Relaxed crystal structures

NaWF6 (C2/m), relaxed in r2SCAN+U:
{"group": "C2/m", "cell": {"a": 9.479, "b": 6.003, "c": 5.568, "beta": 122.68}, "sites": [["Na", "2a", 0, 0, 0], ["W", "2d", 0, 0.5, 0.5], ["F", "4i", 0.278, 0, 0.1699], ["F", "8j", 0.0477, 0.2701, 0.3201]]}

NaWF6 (Immm), relaxed in r2SCAN+U:
{"group": "Immm", "cell": {"a": 5.798, "b": 6.001, "c": 8.329}, "sites": [["Na", "2a", 0, 0, 0], ["W", "2c", 0.5, 0.5, 0], ["F", "4i", 0, 0, 0.2694], ["F", "8n", 0.2762, 0.271, 0]]}

KWF6 (Imm2), relaxed in r2SCAN+U:
{"group": "Imm2", "cell": {"a": 5.789, "b": 7.367, "c": 6.442}, "sites": [["K", "2a", 0, 0, 0], ["W", "2b", 0, 0.5, 0.1308], ["F", "2b", 0, 0.5, 0.4206], ["F", "2b", 0, 0.5, 0.8454], ["F", "8e", 0.231, 0.312, 0.1411]]}

K2WF7 (P1), relaxed in r2SCAN+U:
{"group": "P1", "cell": {"a": 5.884, "b": 6.279, "c": 6.346, "alpha": 64.74, "beta": 63.71, "gamma": 60.66}, "sites": [["W", "1a", 0, 0, 0], ["K", "1a", 0.4576, 0.5439, 0.5475], ["K", "1a", 0.2185, 0.2812, 0.2837], ["F", "1a", 0.7647, 0.2251, 0.2229], ["F", "1a", 0.2131, 0.9069, 0.2105], ["F", "1a", 0.3052, 0.6843, 0.9562], ["F", "1a", 0.0627, 0.9665, 0.6778], ["F", "1a", 0.6592, 0.1894, 0.9251], ["F", "1a", 0.1613, 0.2515, 0.7764], ["F", "1a", 0.8223, 0.7624, 0.2492]]}

K2WF7 (P21), relaxed in r2SCAN+U:
{"group": "P2_1", "cell": {"a": 6.47, "b": 8.967, "c": 6.27, "beta": 87.94}, "sites": [["W", "2a", 0.2316, 0, 0.2546], ["K", "2a", 0.2117, 0.5071, 0.2812], ["K", "2a", 0.6661, 0.2633, 0.2191], ["F", "2a", 0.2696, 0.2167, 0.2324], ["F", "2a", 0.4662, 0.0092, 0.0494], ["F", "2a", 0.2903, 0.7885, 0.1957], ["F", "2a", 0.1175, 0.8994, 0.5081], ["F", "2a", 0.959, 0.0833, 0.321], ["F", "2a", 0.4564, 0.0142, 0.4556], ["F", "2a", 0.0977, 0.9749, 0.982]]}

KWF7 (R3), relaxed in r2SCAN+U:
{"group": "R3", "cell": {"a": 5.589, "c": 16.55}, "sites": [["W", "3a", 0, 0, 0], ["K", "3a", 0, 0, 0.4912], ["F", "3a", 0, 0, 0.1151], ["F", "9b", 0.0278, 0.3389, 0.0292], ["F", "9b", 0.2646, 0.2426, 0.9241]]}

LiWF6 (P-1), relaxed in r2SCAN+U:
{"group": "P-1", "cell": {"a": 5.011, "b": 5.079, "c": 5.333, "alpha": 63.68, "beta": 64.21, "gamma": 61.81}, "sites": [["Li", "1a", 0, 0, 0], ["W", "1h", 0.5, 0.5, 0.5], ["F", "2i", 0.1489, 0.368, 0.7438], ["F", "2i", 0.2607, 0.8644, 0.261], ["F", "2i", 0.3645, 0.7427, 0.7494]]}

K2WF7 (C2221), relaxed in r2SCAN+U:
{"group": "C222_1", "cell": {"a": 8.926, "b": 10.039, "c": 8.491}, "sites": [["K", "4a", 0.1649, 0, 0], ["K", "4b", 0, 0.6505, 0.25], ["W", "4b", 0, 0.2565, 0.25], ["F", "4b", 0, 0.0603, 0.25], ["F", "8c", 0.0098, 0.2292, 0.0229], ["F", "8c", 0.1038, 0.4137, 0.3385], ["F", "8c", 0.2117, 0.2152, 0.2387]]}
